Relaxed structures from a DFT study of interstitial O at the Σ9 (221)[1-10] symmetric tilt grain boundary in fluorite CoSi2

They can include metastable forms and reference structures, such as a clean host or a free molecule. Learned potentials proposed many of the starting structures, and made any amorphous part.

A slab (Co84OSi168), relaxed in r2SCAN with the first 42 atoms held:
253
Lattice="11.276 0 0 0 11.276 0 0 0 37.57" pbc="T T F"
Si 0.838 6.887 16.794
Si 4.597 6.887 16.794
Si 8.356 6.887 16.794
Si 2.748 1.218 16.913
Si 6.507 1.218 16.913
Si 10.266 1.218 16.913
Co 0.875 2.453 17.428
Co 4.633 2.453 17.428
Co 8.392 2.453 17.428
Si 2.754 3.601 17.701
Si 6.513 3.601 17.701
Si 10.271 3.601 17.701
Si 0.875 9.292 17.97
Si 4.634 9.292 17.97
Si 8.392 9.292 17.97
Co 2.731 10.625 18.199
Co 6.49 10.625 18.199
Co 10.249 10.625 18.199
Si 0.838 0.519 18.541
Si 4.596 0.519 18.541
Si 8.355 0.519 18.541
Si 1.045 6.157 19.025
Si 4.804 6.157 19.025
Si 8.562 6.157 19.025
Co 2.91 4.987 19.367
Co 6.669 4.987 19.367
Co 10.427 4.987 19.367
Si 1.008 3.654 19.596
Si 4.766 3.654 19.596
Si 8.525 3.654 19.596
Si 2.888 9.239 19.865
Si 6.646 9.239 19.865
Si 10.405 9.239 19.865
Co 1.008 8.091 20.138
Co 4.767 8.091 20.138
Co 8.525 8.091 20.138
Si 2.893 6.856 20.653
Si 6.652 6.856 20.653
Si 10.41 6.856 20.653
Si 1.044 1.249 20.772
Si 4.803 1.249 20.772
Si 8.562 1.249 20.772
Si 2.747 5.027 6.492
Si 6.505 5.027 6.491
Si 10.264 5.027 6.492
Co 0.866 6.331 6.804
Co 4.625 6.331 6.804
Co 8.384 6.331 6.803
Si 2.746 7.518 7.316
Si 6.505 7.519 7.316
Si 10.264 7.519 7.316
Si 0.866 1.935 7.374
Si 4.625 1.935 7.374
Si 8.384 1.934 7.374
Co 2.745 3.153 7.702
Co 6.504 3.153 7.702
Co 10.262 3.153 7.702
Si 0.866 4.428 8.098
Si 4.624 4.428 8.098
Si 8.383 4.428 8.098
Si 2.745 10.048 8.156
Si 6.504 10.048 8.155
Si 10.262 10.047 8.156
Co 0.865 11.251 8.526
Co 4.624 11.251 8.527
Co 8.383 11.251 8.526
Si 2.745 1.253 8.993
Si 6.503 1.253 8.993
Si 10.262 1.253 8.993
Si 0.868 6.911 9.007
Si 4.626 6.911 9.007
Si 8.385 6.911 9.007
Co 2.747 8.15 9.488
Co 6.506 8.15 9.488
Co 10.264 8.15 9.488
Si 2.745 3.78 9.895
Si 6.503 3.78 9.894
Si 10.262 3.78 9.895
Si 0.866 9.401 9.897
Si 4.625 9.401 9.897
Si 8.383 9.401 9.897
Co 0.865 5.034 10.329
Co 4.623 5.034 10.329
Co 8.382 5.034 10.329
Si 0.863 0.622 10.741
Si 4.621 0.622 10.741
Si 8.38 0.622 10.741
Si 2.743 6.266 10.802
Si 6.501 6.266 10.802
Si 10.26 6.266 10.803
Co 2.741 1.882 11.198
Co 6.5 1.882 11.198
Co 10.258 1.882 11.198
Si 0.861 3.139 11.652
Si 4.619 3.139 11.652
Si 8.378 3.139 11.652
Si 2.74 8.772 11.698
Si 6.499 8.772 11.698
Si 10.257 8.772 11.698
Co 0.861 10.03 12.105
Co 4.62 10.03 12.105
Co 8.378 10.03 12.105
Si 2.74 0.003 12.517
Si 6.499 0.003 12.517
Si 10.257 0.003 12.517
Si 0.859 5.643 12.554
Si 4.618 5.643 12.554
Si 8.377 5.643 12.554
Co 2.738 6.888 13.025
Co 6.497 6.888 13.025
Co 10.255 6.888 13.026
Si 2.737 2.52 13.41
Si 6.496 2.52 13.41
Si 10.255 2.52 13.41
Si 0.857 8.157 13.439
Si 4.615 8.157 13.439
Si 8.374 8.157 13.439
Co 0.856 3.773 13.886
Co 4.615 3.773 13.886
Co 8.373 3.773 13.886
Si 0.859 10.638 14.316
Si 4.617 10.638 14.316
Si 8.376 10.638 14.316
Si 2.734 5.018 14.364
Si 6.492 5.018 14.365
Si 10.251 5.018 14.365
Co 2.738 0.628 14.717
Co 6.496 0.628 14.717
Co 10.255 0.628 14.717
Si 0.858 1.862 15.167
Si 4.616 1.862 15.167
Si 8.375 1.862 15.167
Si 2.726 7.504 15.214
Si 6.485 7.504 15.214
Si 10.244 7.504 15.214
Co 0.851 8.763 15.686
Co 4.61 8.763 15.686
Co 8.369 8.763 15.686
Si 2.732 10.016 16.049
Si 6.491 10.016 16.049
Si 10.25 10.016 16.049
Si 0.854 4.34 16.06
Si 4.613 4.34 16.06
Si 8.372 4.34 16.06
Co 2.722 5.629 16.666
Co 6.48 5.629 16.666
Co 10.24 5.63 16.668
Co 2.921 11.267 20.902
Co 6.679 11.267 20.897
Co 10.439 11.267 20.897
Si 2.91 4.378 21.515
Si 6.668 4.378 21.517
Si 10.428 4.379 21.517
Si 1.032 9.976 21.507
Si 4.79 9.976 21.508
Si 8.549 9.977 21.505
Co 1.034 3.126 21.88
Co 4.792 3.126 21.88
Co 8.551 3.126 21.88
Si 6.678 1.865 22.347
Si 10.435 1.865 22.348
Si 2.918 1.867 22.353
Si 1.028 7.5 22.397
Si 4.785 7.499 22.397
Si 8.545 7.499 22.398
Co 6.666 6.265 22.85
Co 10.425 6.265 22.85
Co 2.908 6.263 22.852
Si 8.547 5 23.248
Si 2.914 10.655 23.203
Si 6.673 10.653 23.198
Si 10.432 10.653 23.198
Si 1.03 5 23.253
Si 4.789 5 23.252
Co 1.037 9.408 23.683
Co 4.793 9.408 23.684
Co 8.553 9.409 23.68
Si 1.037 2.516 24.125
Si 4.798 2.516 24.125
Si 8.555 2.518 24.127
Si 2.915 8.155 24.153
Si 6.674 8.158 24.155
Si 10.432 8.158 24.155
Co 2.918 1.25 24.543
Co 6.677 1.246 24.531
Co 10.434 1.246 24.531
Si 1.037 0.006 25.009
Si 4.799 0.006 25.009
Si 8.556 0.005 25.011
Si 6.676 5.643 25.049
Si 10.435 5.643 25.049
Si 2.917 5.645 25.057
Co 1.039 4.39 25.462
Co 4.798 4.39 25.462
Co 8.557 4.397 25.462
Si 2.919 3.143 25.858
Si 6.678 3.132 25.856
Si 10.437 3.132 25.858
Si 1.038 8.776 25.917
Si 4.802 8.777 25.918
Si 8.558 8.78 25.912
Co 2.921 7.526 26.376
Co 6.682 7.524 26.37
Co 10.436 7.524 26.369
Si 2.922 0.614 26.764
Si 6.682 0.628 26.756
Si 10.44 0.627 26.756
Si 1.044 6.261 26.806
Si 4.799 6.261 26.807
Si 8.56 6.261 26.827
Co 1.042 10.672 27.236
Co 4.807 10.673 27.237
Co 8.562 10.67 27.237
Si 1.049 3.759 27.69
Si 4.801 3.76 27.691
Si 8.564 3.767 27.673
Si 2.925 9.427 27.674
Si 6.686 9.42 27.674
Si 10.44 9.421 27.674
Co 6.692 2.508 28.049
Co 2.927 2.503 28.055
Co 10.438 2.506 28.051
Si 1.049 1.289 28.565
Si 4.807 1.29 28.566
Si 8.565 1.278 28.56
Si 2.925 6.895 28.597
Si 6.696 6.894 28.576
Si 10.431 6.894 28.575
Co 1.041 5.64 29.006
Co 4.81 5.64 29.006
Co 8.563 5.611 29.043
Si 6.672 4.398 29.417
Si 10.456 4.398 29.418
Si 2.928 4.404 29.466
Si 1.043 10.062 29.462
Si 4.809 10.063 29.463
Si 8.564 10.076 29.468
Co 2.926 8.816 29.869
Co 6.692 8.795 29.869
Co 10.436 8.795 29.868
Si 6.686 1.909 30.243
Si 10.446 1.906 30.243
Si 1.046 7.575 30.187
Si 4.808 7.576 30.187
Si 8.565 7.569 30.2
Si 2.926 1.917 30.284
Co 1.027 0.653 30.746
Co 4.829 0.656 30.748
Co 8.564 0.709 30.764
O 2.924 3.485 30.879
Si 2.929 10.716 31.085
Si 6.709 10.678 31.077
Si 10.422 10.679 31.076

A slab (Co84OSi168), relaxed in r2SCAN with the first 42 atoms held:
253
Lattice="11.276 0 0 0 11.276 0 0 0 37.57" pbc="T T F"
Si 0.838 6.887 16.794
Si 4.597 6.887 16.794
Si 8.356 6.887 16.794
Si 2.748 1.218 16.913
Si 6.507 1.218 16.913
Si 10.266 1.218 16.913
Co 0.875 2.453 17.428
Co 4.633 2.453 17.428
Co 8.392 2.453 17.428
Si 2.754 3.601 17.701
Si 6.513 3.601 17.701
Si 10.271 3.601 17.701
Si 0.875 9.292 17.97
Si 4.634 9.292 17.97
Si 8.392 9.292 17.97
Co 2.731 10.625 18.199
Co 6.49 10.625 18.199
Co 10.249 10.625 18.199
Si 0.838 0.519 18.541
Si 4.596 0.519 18.541
Si 8.355 0.519 18.541
Si 1.045 6.157 19.025
Si 4.804 6.157 19.025
Si 8.562 6.157 19.025
Co 2.91 4.987 19.367
Co 6.669 4.987 19.367
Co 10.427 4.987 19.367
Si 1.008 3.654 19.596
Si 4.766 3.654 19.596
Si 8.525 3.654 19.596
Si 2.888 9.239 19.865
Si 6.646 9.239 19.865
Si 10.405 9.239 19.865
Co 1.008 8.091 20.138
Co 4.767 8.091 20.138
Co 8.525 8.091 20.138
Si 2.893 6.856 20.653
Si 6.652 6.856 20.653
Si 10.41 6.856 20.653
Si 1.044 1.249 20.772
Si 4.803 1.249 20.772
Si 8.562 1.249 20.772
Si 2.747 5.026 6.491
Si 6.505 5.026 6.491
Si 10.264 5.025 6.491
Co 0.867 6.329 6.803
Co 4.625 6.329 6.803
Co 8.384 6.329 6.803
Si 2.746 7.516 7.316
Si 6.505 7.517 7.316
Si 10.264 7.516 7.316
Si 0.867 1.933 7.374
Si 4.625 1.933 7.374
Si 8.384 1.933 7.374
Co 2.745 3.151 7.702
Co 6.504 3.151 7.702
Co 10.262 3.151 7.702
Si 0.866 4.427 8.098
Si 4.624 4.427 8.098
Si 8.383 4.427 8.098
Si 2.745 10.047 8.156
Si 6.504 10.047 8.156
Si 10.262 10.046 8.156
Co 0.865 11.25 8.527
Co 4.624 11.25 8.527
Co 8.383 11.25 8.527
Si 2.745 1.252 8.993
Si 6.503 1.252 8.993
Si 10.262 1.252 8.993
Si 0.868 6.91 9.007
Si 4.626 6.91 9.007
Si 8.385 6.91 9.007
Co 2.747 8.149 9.487
Co 6.506 8.149 9.487
Co 10.264 8.149 9.487
Si 2.745 3.779 9.894
Si 6.503 3.779 9.894
Si 10.262 3.779 9.894
Si 0.866 9.4 9.897
Si 4.625 9.4 9.897
Si 8.383 9.4 9.897
Co 0.865 5.033 10.329
Co 4.623 5.033 10.329
Co 8.382 5.033 10.329
Si 0.863 0.621 10.741
Si 4.622 0.621 10.741
Si 8.38 0.621 10.741
Si 2.743 6.265 10.802
Si 6.502 6.265 10.802
Si 10.26 6.265 10.802
Co 2.741 1.881 11.198
Co 6.5 1.881 11.198
Co 10.258 1.881 11.198
Si 0.861 3.138 11.652
Si 4.619 3.138 11.652
Si 8.378 3.138 11.652
Si 2.74 8.771 11.698
Si 6.499 8.771 11.698
Si 10.257 8.771 11.698
Co 0.861 10.03 12.105
Co 4.62 10.029 12.105
Co 8.378 10.029 12.105
Si 2.74 0.002 12.517
Si 6.499 0.002 12.517
Si 10.257 0.002 12.517
Si 0.86 5.642 12.553
Si 4.618 5.642 12.553
Si 8.377 5.642 12.553
Co 2.738 6.888 13.025
Co 6.497 6.888 13.026
Co 10.255 6.888 13.025
Si 2.738 2.52 13.41
Si 6.496 2.52 13.41
Si 10.255 2.52 13.41
Si 0.857 8.156 13.439
Si 4.615 8.156 13.439
Si 8.374 8.156 13.439
Co 0.856 3.772 13.885
Co 4.615 3.772 13.886
Co 8.373 3.772 13.886
Si 0.859 10.638 14.316
Si 4.617 10.638 14.316
Si 8.376 10.638 14.316
Si 2.734 5.018 14.364
Si 6.492 5.018 14.365
Si 10.251 5.018 14.364
Co 2.738 0.627 14.717
Co 6.496 0.627 14.717
Co 10.255 0.628 14.717
Si 0.858 1.862 15.167
Si 4.616 1.861 15.167
Si 8.375 1.861 15.167
Si 2.726 7.504 15.214
Si 6.485 7.504 15.214
Si 10.244 7.504 15.214
Co 0.851 8.763 15.686
Co 4.61 8.763 15.686
Co 8.369 8.763 15.686
Si 2.732 10.016 16.049
Si 6.491 10.016 16.049
Si 10.25 10.016 16.049
Si 0.854 4.34 16.06
Si 4.613 4.34 16.06
Si 8.371 4.34 16.059
Co 2.722 5.629 16.666
Co 6.481 5.629 16.667
Co 10.239 5.629 16.666
Co 2.921 11.268 20.904
Co 6.68 11.269 20.892
Co 10.438 11.268 20.896
Si 2.908 4.376 21.519
Si 6.667 4.376 21.516
Si 10.428 4.378 21.518
Si 1.031 9.978 21.506
Si 4.789 9.979 21.502
Si 8.549 9.978 21.502
Co 1.032 3.124 21.882
Co 4.79 3.123 21.881
Co 8.551 3.125 21.878
Si 6.677 1.866 22.347
Si 2.916 1.866 22.364
Si 10.436 1.865 22.355
Si 1.027 7.499 22.4
Si 4.785 7.496 22.398
Si 8.544 7.495 22.397
Co 2.905 6.263 22.849
Co 6.665 6.261 22.847
Co 10.426 6.264 22.849
Si 2.913 10.662 23.209
Si 6.672 10.655 23.194
Si 10.432 10.656 23.201
Si 1.03 4.995 23.262
Si 4.786 4.996 23.255
Si 8.548 4.998 23.25
Co 1.036 9.413 23.68
Co 4.793 9.411 23.671
Co 8.552 9.41 23.673
Si 1.039 2.519 24.131
Si 4.792 2.516 24.128
Si 8.559 2.516 24.123
Si 2.913 8.159 24.146
Si 6.672 8.157 24.146
Si 10.431 8.16 24.148
Co 6.678 1.249 24.531
Co 10.436 1.247 24.544
Co 2.914 1.255 24.564
Si 1.037 0.002 25.023
Si 4.797 0.007 24.997
Si 8.557 0.001 25.006
Si 6.673 5.631 25.047
Si 10.443 5.634 25.047
Si 2.915 5.636 25.051
Co 1.047 4.378 25.477
Co 4.788 4.38 25.466
Co 8.562 4.386 25.461
Si 2.919 3.118 25.93
Si 6.678 3.132 25.854
Si 10.437 3.125 25.877
Si 1.037 8.784 25.914
Si 4.797 8.77 25.9
Si 8.554 8.774 25.903
Co 2.919 7.523 26.357
Co 6.676 7.516 26.354
Co 10.435 7.523 26.356
Si 2.922 0.646 26.797
Si 6.681 0.626 26.751
Si 10.437 0.629 26.77
Si 1.038 6.266 26.813
Si 4.797 6.259 26.813
Si 8.557 6.259 26.817
Co 4.804 10.665 27.209
Co 8.559 10.664 27.227
Co 1.043 10.675 27.253
Si 1.04 3.769 27.686
Si 4.804 3.764 27.675
Si 8.573 3.769 27.669
Si 2.922 9.422 27.659
Si 6.681 9.408 27.662
Si 10.439 9.412 27.673
Co 6.696 2.521 28.056
Co 10.455 2.505 28.099
Co 2.923 2.508 28.212
Si 4.843 1.262 28.513
Si 8.546 1.26 28.544
Si 1.041 1.253 28.576
Si 2.917 6.923 28.566
Si 6.681 6.888 28.558
Si 10.423 6.9 28.561
Co 1.03 5.642 29.023
Co 4.798 5.635 29.026
Co 8.554 5.615 29.032
Si 2.916 4.474 29.349
Si 6.671 4.408 29.401
Si 10.438 4.422 29.416
Si 4.809 10.051 29.429
Si 8.545 10.055 29.449
Si 1.014 10.104 29.499
Co 2.901 8.831 29.86
Co 6.676 8.77 29.858
Co 10.429 8.787 29.87
Si 6.678 1.878 30.243
Si 10.312 1.903 30.241
Si 1.038 7.579 30.182
Si 4.777 7.581 30.199
Si 8.556 7.56 30.199
Si 3.015 1.948 30.414
Co 4.822 0.673 30.698
Co 8.538 0.679 30.769
Co 0.933 0.773 30.834
Si 10.416 10.671 31.046
Si 2.954 10.7 31.054
Si 6.675 10.655 31.051
O 1.843 2.288 31.479

A slab (Co84OSi168), relaxed in r2SCAN with the first 42 atoms held:
253
Lattice="11.276 0 0 0 11.276 0 0 0 37.57" pbc="T T F"
Si 0.838 6.887 16.794
Si 4.597 6.887 16.794
Si 8.356 6.887 16.794
Si 2.748 1.218 16.913
Si 6.507 1.218 16.913
Si 10.266 1.218 16.913
Co 0.875 2.453 17.428
Co 4.633 2.453 17.428
Co 8.392 2.453 17.428
Si 2.754 3.601 17.701
Si 6.513 3.601 17.701
Si 10.271 3.601 17.701
Si 0.875 9.292 17.97
Si 4.634 9.292 17.97
Si 8.392 9.292 17.97
Co 2.731 10.625 18.199
Co 6.49 10.625 18.199
Co 10.249 10.625 18.199
Si 0.838 0.519 18.541
Si 4.596 0.519 18.541
Si 8.355 0.519 18.541
Si 1.045 6.157 19.025
Si 4.804 6.157 19.025
Si 8.562 6.157 19.025
Co 2.91 4.987 19.367
Co 6.669 4.987 19.367
Co 10.427 4.987 19.367
Si 1.008 3.654 19.596
Si 4.766 3.654 19.596
Si 8.525 3.654 19.596
Si 2.888 9.239 19.865
Si 6.646 9.239 19.865
Si 10.405 9.239 19.865
Co 1.008 8.091 20.138
Co 4.767 8.091 20.138
Co 8.525 8.091 20.138
Si 2.893 6.856 20.653
Si 6.652 6.856 20.653
Si 10.41 6.856 20.653
Si 1.044 1.249 20.772
Si 4.803 1.249 20.772
Si 8.562 1.249 20.772
Si 2.748 5.019 6.49
Si 6.507 5.019 6.49
Si 10.265 5.019 6.49
Co 0.868 6.322 6.802
Co 4.627 6.322 6.802
Co 8.386 6.322 6.802
Si 2.748 7.509 7.315
Si 6.507 7.509 7.315
Si 10.265 7.51 7.315
Si 0.868 1.927 7.373
Si 4.627 1.927 7.373
Si 8.385 1.927 7.373
Co 2.747 3.144 7.7
Co 6.505 3.144 7.7
Co 10.264 3.144 7.7
Si 0.867 4.42 8.097
Si 4.626 4.42 8.097
Si 8.385 4.42 8.097
Si 2.747 10.041 8.156
Si 6.505 10.041 8.156
Si 10.264 10.041 8.155
Co 0.867 11.243 8.526
Co 4.625 11.243 8.526
Co 8.384 11.243 8.526
Si 2.746 1.246 8.993
Si 6.505 1.246 8.993
Si 10.264 1.246 8.993
Si 0.869 6.904 9.006
Si 4.628 6.904 9.006
Si 8.386 6.904 9.006
Co 2.748 8.143 9.486
Co 6.507 8.143 9.486
Co 10.266 8.143 9.486
Si 2.746 3.773 9.893
Si 6.505 3.773 9.893
Si 10.263 3.773 9.893
Si 0.867 9.394 9.897
Si 4.626 9.394 9.897
Si 8.385 9.394 9.897
Co 0.866 5.027 10.328
Co 4.625 5.027 10.328
Co 8.383 5.027 10.329
Si 0.864 0.616 10.74
Si 4.623 0.616 10.74
Si 8.381 0.616 10.74
Si 2.744 6.26 10.802
Si 6.503 6.26 10.802
Si 10.261 6.26 10.802
Co 2.742 1.876 11.198
Co 6.501 1.876 11.197
Co 10.26 1.876 11.197
Si 0.862 3.134 11.652
Si 4.62 3.134 11.652
Si 8.379 3.133 11.652
Si 2.741 8.766 11.697
Si 6.5 8.766 11.697
Si 10.258 8.767 11.697
Co 0.862 10.025 12.104
Co 4.621 10.025 12.104
Co 8.38 10.025 12.104
Si 2.741 11.274 12.517
Si 6.5 11.274 12.517
Si 10.259 11.274 12.517
Si 0.861 5.638 12.552
Si 4.619 5.638 12.552
Si 8.378 5.638 12.552
Co 2.739 6.884 13.025
Co 6.498 6.884 13.025
Co 10.256 6.884 13.025
Si 2.738 2.517 13.409
Si 6.497 2.517 13.409
Si 10.256 2.517 13.409
Si 0.858 8.152 13.439
Si 4.616 8.152 13.439
Si 8.375 8.152 13.439
Co 0.857 3.769 13.885
Co 4.616 3.77 13.885
Co 8.374 3.769 13.885
Si 0.859 10.636 14.315
Si 4.618 10.636 14.315
Si 8.377 10.636 14.315
Si 2.734 5.015 14.365
Si 6.493 5.015 14.365
Si 10.252 5.015 14.365
Co 2.738 0.625 14.717
Co 6.497 0.625 14.717
Co 10.256 0.625 14.717
Si 0.858 1.859 15.167
Si 4.617 1.859 15.167
Si 8.376 1.859 15.167
Si 2.727 7.502 15.213
Si 6.486 7.502 15.213
Si 10.244 7.502 15.213
Co 0.852 8.762 15.685
Co 4.61 8.762 15.686
Co 8.369 8.762 15.686
Si 2.733 10.015 16.049
Si 6.491 10.015 16.049
Si 10.25 10.015 16.049
Si 0.854 4.339 16.059
Si 4.613 4.339 16.059
Si 8.372 4.339 16.059
Co 2.722 5.629 16.667
Co 6.481 5.629 16.667
Co 10.239 5.629 16.667
Co 2.921 11.267 20.897
Co 6.68 11.266 20.897
Co 10.439 11.266 20.9
Si 2.909 4.377 21.518
Si 6.669 4.376 21.516
Si 10.427 4.378 21.517
Si 1.032 9.976 21.51
Si 4.789 9.976 21.505
Si 8.549 9.976 21.506
Co 1.032 3.125 21.88
Co 4.791 3.125 21.878
Co 8.551 3.124 21.879
Si 6.677 1.865 22.348
Si 2.917 1.865 22.352
Si 10.436 1.864 22.351
Si 1.027 7.499 22.401
Si 4.785 7.495 22.398
Si 8.545 7.495 22.398
Co 6.666 6.261 22.849
Co 2.906 6.263 22.852
Co 10.426 6.263 22.85
Si 2.914 10.654 23.2
Si 6.673 10.65 23.198
Si 10.432 10.651 23.202
Si 1.029 4.997 23.255
Si 4.787 4.996 23.252
Si 8.548 4.997 23.251
Co 1.036 9.408 23.687
Co 4.795 9.404 23.678
Co 8.554 9.404 23.679
Si 1.041 2.518 24.127
Si 4.794 2.517 24.123
Si 8.559 2.514 24.125
Si 2.915 8.153 24.161
Si 6.674 8.151 24.156
Si 10.433 8.153 24.162
Co 2.917 1.248 24.537
Co 6.676 1.247 24.532
Co 10.439 1.245 24.539
Si 1.041 0 25.022
Si 4.796 0.002 25.001
Si 8.557 0.001 25.002
Si 6.674 5.63 25.048
Si 2.917 5.638 25.054
Si 10.437 5.639 25.053
Co 1.042 4.389 25.468
Co 4.792 4.386 25.464
Co 8.559 4.387 25.461
Si 2.917 3.122 25.887
Si 6.677 3.131 25.855
Si 10.439 3.129 25.867
Si 1.041 8.779 25.923
Si 4.801 8.76 25.907
Si 8.559 8.763 25.909
Co 2.92 7.516 26.378
Co 6.68 7.504 26.37
Co 10.44 7.516 26.379
Si 2.924 0.623 26.754
Si 6.684 0.62 26.752
Si 10.442 0.623 26.762
Si 4.798 6.249 26.833
Si 8.562 6.249 26.831
Si 1.046 6.254 26.834
Co 4.805 10.659 27.217
Co 8.564 10.66 27.219
Co 1.051 10.677 27.257
Si 1.047 3.753 27.677
Si 4.788 3.752 27.672
Si 8.566 3.758 27.67
Si 2.93 9.418 27.672
Si 6.685 9.406 27.658
Si 10.447 9.413 27.678
Co 2.912 2.479 28.104
Co 6.681 2.51 28.054
Co 10.444 2.505 28.07
Si 4.808 1.258 28.534
Si 8.561 1.265 28.541
Si 1.027 1.256 28.619
Si 2.929 6.895 28.587
Si 6.684 6.863 28.574
Si 10.444 6.879 28.585
Co 1.058 5.606 29.049
Co 8.568 5.597 29.048
Co 4.794 5.599 29.051
Si 2.921 4.382 29.429
Si 6.682 4.39 29.414
Si 10.454 4.39 29.427
Si 4.839 10.036 29.422
Si 8.546 10.051 29.434
Si 1.047 10.07 29.47
Co 6.697 8.762 29.849
Co 2.924 8.831 29.879
Co 10.454 8.788 29.876
Si 6.681 1.855 30.222
Si 10.439 1.858 30.235
Si 1.054 7.565 30.185
Si 4.799 7.569 30.197
Si 8.577 7.557 30.206
Si 2.942 1.842 30.266
Co 4.813 0.638 30.713
Co 8.555 0.684 30.75
Co 0.973 0.649 30.888
Si 10.332 10.637 31.063
Si 6.694 10.657 31.057
Si 3.02 10.62 31.243
O 1.888 11.068 32.302
